Relaxed structures: amorphous Si88B12 oxynitride with 42% N

A learned potential made each cell by melting and quenching, and DFT then relaxed it at 0 K.

A cell of the glass, with its volume free (B5N27O37Si35), relaxed in r2SCAN+rVV10:
104
Lattice="11.0451 0 0 0 11.0451 0 0 0 11.0451" pbc="T T T"
N 0.626 9.6 0.104
O 5.372 9.145 0.221
Si 4.822 5.101 0.289
N 3.05 5.237 0.417
O 10.654 1.211 0.576
Si 2.586 6.877 0.604
Si 4.732 10.593 0.683
O 2.948 2.754 0.811
Si 6.189 7.907 0.858
N 0.896 6.982 1.044
Si 10.998 5.556 1.228
N 9.688 8.668 1.242
O 3.233 10.354 1.229
O 8.168 0.681 1.299
B 3.269 4.018 1.327
Si 8.218 4.599 1.333
Si 8.545 7.436 1.318
O 8.988 3.184 1.36
O 5.366 6.494 1.359
N 9.333 5.913 1.509
Si 0.357 8.605 1.498
Si 9.461 1.644 1.568
O 3.224 7.805 1.817
O 6.271 2.366 1.913
O 5.72 10.862 1.921
N 4.415 4.282 2.128
Si 6.847 0.892 2.204
O 0.405 4.402 2.284
N 7.157 7.785 2.361
Si 2.902 9.277 2.399
N 7.038 4.841 2.575
Si 5.792 3.621 2.807
N 1.226 9.258 2.839
Si 6.366 6.384 2.965
O 9.838 1.408 3.121
B 0.143 4.581 3.648
O 3.866 9.613 3.655
O 7.136 0.852 3.775
B 0.828 9.514 4.191
O 10.373 3.663 4.302
N 0.64 5.711 4.281
N 5.941 3.269 4.531
Si 9.996 2.128 4.564
N 5.823 6.3 4.605
O 10.67 9.06 4.706
Si 6.92 1.86 5.006
N 1.781 10.174 5.145
Si 3.315 9.405 5.17
O 0.213 1.405 5.268
O 3.51 7.76 5.329
Si 5.927 4.74 5.46
N 8.553 2.104 5.583
Si 11.022 6.252 5.63
Si 4.695 6.872 5.988
O 6.151 0.964 6.132
Si 1.034 0.346 6.184
O 7.2 4.564 6.445
O 4.659 5.263 6.411
N 0.893 7.495 6.389
Si 10.856 8.848 6.358
O 4.188 10.034 6.369
N 9.599 6.133 6.464
N 0.009 10.394 7.049
O 2.006 1.24 7.153
Si 8.515 5.109 7.212
Si 8.684 2.227 7.3
O 8.305 10.793 7.272
Si 6.845 0.414 7.492
N 9.583 8.535 7.474
N 4.88 7.722 7.61
N 9.337 3.734 7.797
Si 4.667 9.449 7.809
O 10.127 1.621 7.91
Si 1.475 7.022 7.918
Si 9.644 10.188 7.999
B 10.499 2.956 8.114
O 2.843 6.119 8.134
O 7.349 1.832 8.165
O 5.919 10.393 8.247
Si 9.617 7.047 8.296
N 0.201 6.09 8.54
N 8.146 6.123 8.542
Si 1.865 1.887 8.637
N 0.776 3.274 8.6
O 1.613 8.492 8.631
Si 4.19 6.758 8.957
O 3.585 9.717 9.006
O 3.284 2.379 9.204
Si 0.527 4.737 9.39
B 2.718 8.714 9.412
O 1.267 0.785 9.65
N 9.799 10.439 9.687
N 5.411 5.957 9.843
O 9.848 7.644 9.846
Si 7.171 6.078 9.931
N 3.228 7.616 10.202
Si 0.138 0.098 10.551
Si 10.079 9.013 10.603
Si 4.024 2.353 10.658
O 5.096 3.567 10.681
O 4.691 0.862 10.787
O 0.068 4.644 10.886
O 7.509 4.777 10.908
N 7.492 7.449 10.933

A cell of the glass, with its volume free (B5N27O37Si35), relaxed in r2SCAN+rVV10:
104
Lattice="11.0258 0 0 0 11.0258 0 0 0 11.0258" pbc="T T T"
Si 1.088 8.708 0.223
Si 4.385 1.571 0.27
Si 7.231 8.013 0.288
O 4.971 0.06 0.402
N 1.92 10.223 0.425
Si 7.199 2.574 0.533
Si 1.449 0.846 0.601
N 0.473 5.533 0.616
O 4.382 5.086 0.783
O 2.875 1.631 0.947
N 7.246 4.307 0.892
N 5.52 2.587 1.091
O 6.38 9.076 1.146
Si 8.494 5.446 1.159
Si 9.522 0.271 1.314
N 8.193 1.419 1.41
N 8.199 7.152 1.44
Si 5.627 4.275 1.465
Si 5.344 10.188 1.728
N 0.084 0.937 1.81
Si 2.624 9.5 1.849
O 9.199 9.736 1.833
N 1.386 8.353 1.917
Si 0.223 4.851 2.157
N 9.543 4.67 2.334
O 0.841 3.395 2.523
N 4.047 9.529 2.536
Si 8.857 8.295 2.567
O 6.073 0.185 2.768
Si 7.357 1.119 2.857
O 5.669 4.845 2.984
Si 0.352 1.991 3.217
O 10.207 7.675 3.187
N 1.043 5.87 3.308
Si 0.78 7.578 3.301
N 7.377 2.716 3.477
Si 8.872 3.673 3.591
O 8.526 0.306 3.693
O 7.825 8.417 3.825
O 1.674 1.403 3.984
Si 6.504 4.044 4.134
B 2.001 5.263 4.076
N 9.936 2.439 4.238
O 7.969 4.744 4.511
O 1.471 8.249 4.573
N 2.897 4.658 4.741
Si 8.694 1.275 5.003
N 5.382 3.589 5.266
Si 2.426 1.047 5.41
Si 8.071 8.313 5.412
N 6.883 1.132 5.541
O 4.047 1.288 5.603
O 9.621 8.693 5.724
O 2.002 10.555 5.709
Si 4.08 4.522 5.864
Si 5.503 2.047 5.973
Si 1.994 8.949 5.966
O 7.839 6.838 6.071
O 7.068 9.344 6.199
N 9.051 0.254 6.309
O 4.774 5.956 6.258
O 1.636 2.015 6.444
N 3.457 8.458 6.499
Si 7.332 10.896 6.607
O 1.014 4.779 6.752
Si 4.396 7.319 6.998
O 0.829 8.583 7.069
Si 10.26 8.634 7.216
Si 1.8 3.39 7.259
N 3.461 3.789 7.35
O 9.493 4.878 7.372
Si 8.542 6.205 7.403
B 9.6 0.193 7.619
N 5.852 2.544 7.587
O 9.541 7.37 7.942
Si 10.989 4.772 8.014
O 6.753 0.099 8.142
N 9.797 9.927 8.241
O 9.598 1.372 8.3
O 7.353 5.803 8.393
O 5.178 7.323 8.387
Si 4.645 3.333 8.517
N 0.707 3.299 8.59
Si 6.217 1.492 8.873
Si 6.023 6.158 9.189
N 0.213 5.827 9.32
N 5.102 4.742 9.461
N 4.623 1.929 9.61
B 0.346 2.521 9.704
Si 9.125 1.558 9.829
N 7.465 2.015 9.948
Si 9.487 9.605 9.906
O 2.809 5.119 10.063
O 1.105 1.49 10.178
O 8.108 8.782 10.172
O 10.123 2.757 10.332
Si 1.54 6.04 10.373
B 4.098 5.004 10.483
B 10.504 5.566 10.545
O 2 7.596 10.463
N 9.548 0.102 10.635
O 6.312 6.888 10.602
O 10.663 8.684 10.587
O 9.185 5.458 10.692

A cell of the glass, with its volume free (B4N26O37Si35), relaxed in r2SCAN+rVV10:
102
Lattice="10.8555 0 0 0 10.8555 0 0 0 10.8555" pbc="T T T"
Si 9.029 6.111 0.143
N 0.706 4.018 0.223
O 7.325 10.43 0.345
O 6.867 2.736 0.514
Si 8.059 3.813 0.694
O 4.406 1.317 0.781
N 7.532 5.444 0.768
O 0.715 8.447 0.813
B 1.76 7.555 0.893
O 6.608 7.759 0.948
Si 2.827 1.086 1.253
O 10.104 5.969 1.343
Si 5.717 2.015 1.437
N 3.069 4.921 1.445
Si 3.857 6.415 1.471
Si 10.688 4.458 1.663
O 9.096 0.878 1.757
Si 7.779 10.804 1.803
N 9.256 3.443 1.885
Si 6.661 6.405 1.891
N 2.849 7.772 1.86
O 2.627 10.541 2.031
O 2.411 2.395 2.099
O 6.537 0.891 2.307
O 5.147 6.237 2.433
O 5.292 3.18 2.464
Si 2.47 3.92 2.658
O 8.244 9.587 2.723
Si 9.306 2.013 2.872
Si 2.926 9.198 2.889
N 0.86 4.396 2.985
O 7.415 6.183 3.31
O 10.725 1.895 3.702
N 4.414 9.637 3.696
O 4.057 1.339 3.833
Si 4.668 2.876 3.942
O 0.33 6.729 3.905
B 4.744 0.187 4.046
O 1.705 9.017 4.008
B 8.432 9.043 3.962
N 3.418 4.005 4.136
N 8.422 1.793 4.44
Si 0.294 5.15 4.397
Si 0.447 8.205 4.614
N 7.211 8.49 4.586
N 9.649 8.846 4.69
N 5.978 0.152 4.829
Si 7.388 6.808 4.799
Si 5.754 9.328 4.808
O 5.901 2.846 4.97
N 9.822 4.084 4.951
Si 9.964 2.354 5.095
Si 6.894 1.548 5.22
O 3.611 6.623 5.156
N 8.918 6.388 5.428
Si 3.087 5.059 5.456
N 1.386 5.047 5.697
O 6.332 6.464 6.039
O 5.045 8.709 6.139
Si 9.521 7.84 6.165
Si 9.077 4.908 6.253
Si 3.818 7.714 6.343
N 0.361 7.91 6.346
O 10.552 1.762 6.477
O 7.054 1.517 6.829
O 3.804 4.676 6.847
Si 0.927 4.619 7.31
N 7.737 4.89 7.421
N 10.08 4.289 7.545
Si 7.141 6.475 7.498
N 8.488 7.672 7.476
N 1.826 3.164 7.627
N 2.903 7.94 7.606
Si 0.627 1.98 7.826
Si 1.308 7.547 7.762
O 4.877 2.735 8.024
Si 6.32 2.021 8.189
Si 3.495 3.672 8.154
O 1.108 5.96 8.197
O 1.111 0.498 8.33
Si 8.661 3.979 8.538
O 7.626 2.77 8.864
O 7.734 9.699 8.906
Si 8.123 8.144 9.022
O 0.591 8.391 8.954
N 6.702 7.087 9.075
O 5.989 0.782 9.179
N 10.648 2.24 9.417
N 3.265 4.336 9.612
Si 6.534 10.297 9.818
Si 0.564 0.704 9.877
O 5.36 9.192 10.021
B 10.615 3.458 10.191
N 9.205 4.339 10.176
N 9.225 7.676 10.283
Si 10.698 8.696 10.327
O 10.445 10.323 10.318
Si 5.706 7.638 10.39
Si 2.257 4.873 10.757
O 1.772 6.51 10.85
O 4.471 6.728 10.817
O 1.817 0.947 10.852

A cell of the glass, with its volume free (B5N27O37Si35), relaxed in r2SCAN+rVV10:
104
Lattice="11.3786 0 0 0 11.3786 0 0 0 11.3786" pbc="T T T"
Si 4.122 0.216 0.287
Si 2.762 8.568 0.409
Si 5.282 8.588 0.627
O 5.607 0.488 0.877
N 3.147 3.766 0.984
B 2.117 4.62 1.021
N 1.061 5.417 1.149
Si 1.555 11.283 1.124
N 4.035 7.61 1.289
Si 6.951 10.968 1.252
N 2.964 0.84 1.366
N 2.039 9.68 1.514
N 6.381 9.369 1.641
O 8.267 7.352 1.836
Si 2.867 2.475 1.966
N 0.194 0.296 2.09
O 10.581 9.004 2.281
O 1.327 2.633 2.525
Si 0.67 6.13 2.567
O 7.805 11.339 2.589
O 1.501 7.53 2.737
Si 7.121 8.208 2.669
Si 9.494 7.855 2.81
Si 4.293 7.185 2.973
Si 2.192 8.925 3.007
Si 11.077 10.35 3.002
Si 0.222 1.687 3.137
N 10.417 6.489 3.229
O 5.926 7.2 3.153
O 3.782 2.297 3.327
O 10.178 2.389 3.408
N 3.675 8.594 3.75
N 8.305 8.878 3.713
O 3.665 5.903 3.809
O 1.215 10.046 3.886
Si 8.37 10.589 3.99
N 1.032 5.33 4.08
O 10.002 10.84 4.082
O 0.76 1.203 4.613
O 8.005 3.183 4.665
Si 10.848 5.672 4.705
Si 4.066 2.554 4.85
Si 9.556 2.866 4.848
O 5.738 9.994 4.755
Si 2.496 5.416 4.864
O 5.587 2.734 5.098
Si 4.47 9.042 5.209
O 2.956 3.831 5.332
O 10.234 4.28 5.255
N 7.695 11.316 5.4
O 1.416 8.379 5.491
Si 1.685 9.959 5.546
B 6.322 10.915 5.623
Si 6.861 3.457 5.837
O 3.274 10.07 5.799
O 8.072 7.099 5.897
N 10.806 6.766 6.021
Si 0.126 1.064 6.116
N 9.862 1.593 6.065
O 3.39 1.693 6.091
N 5.053 7.692 6.129
N 6.437 4.964 6.277
N 2.139 6.041 6.437
Si 6.633 6.559 6.489
Si 0.948 7.304 6.591
N 0.646 10.816 6.564
N 5.603 0.02 6.726
Si 8.32 1.001 6.71
Si 2.435 2.835 6.735
Si 9.415 7.425 6.727
O 9.52 9.065 6.866
O 0.968 2.233 6.952
O 7.401 2.331 6.954
Si 4.809 7.51 7.822
O 2.837 3.828 7.924
Si 2.622 5.456 7.989
N 0.899 8.231 8.036
B 5.645 11.229 7.975
N 6.467 7.187 8.137
Si 0.754 9.967 8.135
N 8.451 0.083 8.202
O 9.365 6.806 8.211
Si 9.293 9.926 8.222
O 3.954 6.252 8.398
O 4.18 8.886 8.476
O 2.011 10.791 8.771
O 10.743 10.252 8.9
O 1.396 5.797 8.979
N 8.171 9.233 9.295
N 5.854 10.882 9.296
Si 7.285 7.745 9.526
B 9.548 6.831 9.581
Si 0.919 7.275 9.561
Si 7.568 10.815 9.617
Si 4.945 9.482 9.751
B 2.231 0.043 9.948
O 10.767 7.026 10.123
O 3.481 0.621 10.183
O 8.363 6.773 10.288
N 5.944 8.279 10.479
N 1.934 8.026 10.563
O 1.247 11.356 10.905
O 7.791 11.136 11.216
N 4.133 9.803 11.281

A cell of the glass, with its volume free (B5N27O37Si35), relaxed in r2SCAN+rVV10:
104
Lattice="10.9437 0 0 0 10.9437 0 0 0 10.9437" pbc="T T T"
Si 4.388 1.081 0.334
N 0.957 9.239 0.426
Si 3.552 6.257 0.492
O 6.098 3.707 0.698
Si 1.421 10.929 0.714
O 7.556 9.59 0.891
O 0.227 5.184 1.003
B 4.732 3.696 1.124
O 4.873 10.747 1.208
O 4.233 2.426 1.252
N 9.538 3.417 1.27
Si 9.638 1.687 1.392
N 3.949 4.861 1.383
O 2.807 7.338 1.428
N 0.235 0.835 1.72
Si 1.75 8.517 1.754
N 2.361 10.094 2.155
Si 10.254 4.698 2.305
Si 8.117 10.146 2.322
Si 3.968 10.28 2.496
N 8.843 0.738 2.606
N 9.572 9.246 2.578
N 9.417 6.166 2.714
B 3.663 4.7 2.895
O 0.806 7.82 2.929
Si 10.367 10.785 2.865
O 4.513 8.771 2.994
O 2.381 4.264 3.195
Si 10.158 7.749 3.212
Si 6.035 8.501 3.327
N 6.678 7.027 3.434
N 6.854 9.945 3.501
O 4.487 0.414 3.613
O 10.88 3.933 3.605
N 4.655 4.836 3.821
Si 8.248 6.419 3.95
O 0.069 10.593 4.324
Si 1.391 3.915 4.393
Si 5.808 0.039 4.461
Si 5.765 5.784 4.462
N 7.424 5.189 4.796
N 9.363 7.521 4.771
O 6.523 1.326 5.1
O 1.714 2.535 5.209
O 1.276 5.058 5.567
O 8.917 0.506 5.651
O 5.277 9.999 5.651
Si 10.339 10.713 5.787
N 5.286 6.679 5.887
O 3.143 0.552 6.107
Si 8.211 4.577 6.147
O 9.687 5.246 6.141
Si 7.727 1.441 6.169
O 8.253 2.975 6.242
Si 1.853 1.484 6.447
Si 9.203 7.968 6.437
O 0.505 0.585 6.565
O 7.577 7.987 6.552
O 10.065 9.331 6.577
Si 4.069 10.308 6.734
Si 0.206 4.921 6.769
Si 6.57 6.81 7.033
Si 4.203 7.263 7.119
N 3.359 8.769 7.065
O 10.858 3.408 7.184
N 7.356 5.275 7.464
O 3.048 6.262 7.616
N 7.297 1.18 7.804
O 9.515 7.187 7.879
O 4.836 10.938 8.02
N 1.818 2.013 8.131
O 0.675 5.642 8.137
B 2.318 9.06 8.075
N 5.521 7.338 8.268
O 2.342 10.398 8.327
B 8.267 2.092 8.449
N 9.635 1.639 8.533
Si 0.194 2.56 8.519
B 7.147 4.598 8.698
Si 1.899 6.527 8.738
Si 6.166 0.385 8.791
N 1.404 8.205 8.774
N 7.599 3.262 9.129
Si 2.003 0.733 9.259
Si 9.19 6.752 9.44
O 6.842 10.021 9.437
O 6.329 5.189 9.635
N 9.542 9.673 9.742
Si 9.862 0.422 9.751
Si 6.077 6.828 9.779
O 0.271 3.417 9.9
O 9.286 5.18 9.89
N 7.694 7.491 9.991
Si 0.151 8.745 9.983
N 0.548 0.492 10.053
N 5.66 1.462 10.106
O 2.559 6.017 10.136
O 10.422 7.311 10.32
Si 7.947 9.189 10.282
Si 6.524 2.875 10.357
N 2.846 0.696 10.729
O 8.947 1.131 10.938
Si 10.292 4.304 10.866
O 4.951 6.998 10.919

A cell of the glass, with its volume free (B5N27O37Si35), relaxed in r2SCAN+rVV10:
104
Lattice="10.8127 0 0 0 10.8127 0 0 0 10.8127" pbc="T T T"
Si 0.893 4.363 0.112
O 4.879 9.323 0.347
O 6.517 2.847 0.5
O 4.74 4.81 0.53
Si 6.34 4.475 0.635
Si 1.896 1.511 0.723
N 2.187 3.179 0.7
Si 3.893 8.076 0.733
O 0.32 1.067 0.909
O 2.478 8.835 0.957
N 7.621 7.68 1.081
N 9.148 10.446 1.266
Si 7.878 9.344 1.384
N 0.87 4.986 1.773
N 2.757 0.675 1.984
Si 4.714 5.554 2.005
Si 10.516 0.122 2.127
N 4.553 7.274 2.089
N 6.463 5.249 2.188
O 9.132 5.78 2.249
Si 2.159 3.965 2.273
Si 7.682 6.454 2.347
Si 2.283 9.797 2.264
O 7.149 9.72 2.744
O 3.543 4.716 2.759
Si 10.376 4.955 2.827
N 0.707 9.731 2.835
O 9.872 3.439 3.171
O 3.341 9.245 3.358
Si 2.768 1.465 3.544
N 1.716 2.819 3.494
N 10.48 0.873 3.636
Si 4.377 8.064 3.624
O 7.626 7.29 3.727
Si 0.049 2.458 3.995
O 4.209 1.879 4.122
Si 7.264 8.827 4.107
B 0.629 10.606 4.157
O 0.183 5.399 4.266
O 2.109 0.318 4.52
O 3.794 6.846 4.495
N 5.629 8.799 4.554
O 6.502 2.918 4.7
B 6.792 4.22 5.031
O 8.454 9.428 5.026
O 5.872 5.246 5.076
O 10.407 7.709 5.081
Si 5.318 1.976 5.282
O 8.078 4.522 5.399
N 0.409 10.087 5.539
O 10.769 2.582 5.614
Si 4.533 5.96 5.625
Si 0.135 6.299 5.578
O 5.641 0.452 5.746
Si 9.885 9.074 5.775
O 3.52 4.716 5.858
Si 5.213 9.7 5.945
Si 1.945 10.441 6.331
O 1.54 6.226 6.381
N 3.553 9.44 6.447
O 4.921 2.734 6.655
O 9.914 5.836 6.721
O 2.085 1.258 6.763
Si 8.531 5.092 6.85
Si 0.841 2.309 6.937
N 4.696 7.103 6.924
Si 2.391 4.96 6.969
O 6.311 9.079 7.04
B 3.598 8.132 7.19
O 1.439 3.749 7.309
O 9.472 8.792 7.324
N 7.181 6.012 7.59
Si 6.188 7.511 7.665
B 4.955 2.889 7.978
N 1.414 9.969 7.95
N 8.613 3.934 8.118
N 10.741 1.752 8.272
O 3.264 5.25 8.313
N 2.697 7.825 8.255
B 1.557 8.644 8.443
O 3.821 2.463 8.675
Si 7.174 4.666 8.732
N 6.089 3.29 8.774
Si 0.657 0.324 8.937
Si 9.902 8.663 8.878
Si 9.602 2.861 9.123
O 0.541 7.997 9.104
Si 2.728 6.398 9.318
N 6.294 8.074 9.319
Si 3.734 1.086 9.436
N 10.076 10.252 9.544
N 5.399 0.565 9.606
O 8.896 7.64 9.6
N 8.3 1.629 9.755
Si 6.62 2.046 9.869
N 2.189 0.726 9.976
Si 5.89 9.663 9.966
O 1.526 5.646 10.082
N 10.363 3.674 10.312
N 7.191 5.423 10.27
Si 7.497 7.147 10.252
O 3.769 6.971 10.409
Si 8.895 0.204 10.471
O 7.367 10.055 10.677
